Relaxed surfaces of CsSbSc2O6 (R-3)

Miller indices refer to the conventional cell with roughly a = 5.4 Å, c = 21.4 Å. A slab's termination, or an adsorbate's site, needn't be the most stable one. Unless it was free, the lattice is the bulk crystal's, which may come from another functional.

A (0001) slab (4 Cs, 24 O, 4 Sb and 8 Sc atoms), relaxed in r2SCAN:
40
Lattice="5.4502 0 0 0 9.4401 0 0 0 30.7337" pbc="T T F"
Cs 0.066 9.359 8.562
O 1.891 3.014 10.708
O 4.591 4.832 10.706
O 1.715 6.335 10.74
O 1.81 0.079 10.827
O 4.463 1.453 10.794
O 4.633 7.858 10.829
Sc 0.005 3.146 11.571
Sc 2.732 4.714 11.697
Sc 2.726 7.856 11.713
Sb 2.726 1.57 11.808
Sb 0.007 6.287 11.776
Sc 5.447 0 12.11
O 3.633 3.08 12.726
O 0.868 4.756 12.717
O 1.004 1.647 12.834
O 3.721 6.282 12.765
O 3.529 0.07 12.884
O 0.892 7.735 12.872
Cs 5.403 3.327 15.297
Cs 2.773 7.687 15.437
O 4.646 1.503 17.85
O 1.833 3.279 17.861
O 1.721 9.366 17.9
O 4.454 4.731 17.969
O 1.857 6.257 18.017
O 4.542 7.933 18.007
Sc 2.729 1.573 18.624
Sb 0 0.003 18.926
Sc 0 3.158 19.021
Sb 2.718 4.726 18.958
Sc 5.443 6.299 19.037
Sc 2.72 7.868 19.162
O 3.713 0.121 19.94
O 0.915 1.494 19.907
O 3.543 3.155 19.905
O 1.01 4.678 19.994
O 3.584 6.181 20.028
O 0.834 7.999 20.026
Cs 2.659 1.654 22.171

A (0001) slab (2 Cs, 12 O, 2 Sb and 4 Sc atoms), relaxed in r2SCAN with the first 7 atoms held:
20
Lattice="5.4502 0 0 -2.7251 4.72 0 0 0 28.1636" pbc="T T F"
Cs 2.725 1.573 12.797
O -0.902 1.675 15.367
O 1.726 3.101 15.367
O -0.823 4.664 15.367
Sc 0 0 16.225
Sb 0 3.147 16.385
Sc 2.725 1.573 16.545
O -0.816 1.496 8.472
O 1.838 3.265 8.472
O -1.022 4.679 8.472
Sc 2.725 1.573 9.188
Sb 0 0 9.494
Sc 0 3.147 9.468
O 3.708 0.041 10.485
O 0.907 1.488 10.485
O 3.56 3.191 10.485
O 0.823 1.63 17.449
O -1.724 3.192 17.449
O 0.902 4.617 17.449
Cs 0 0 19.761
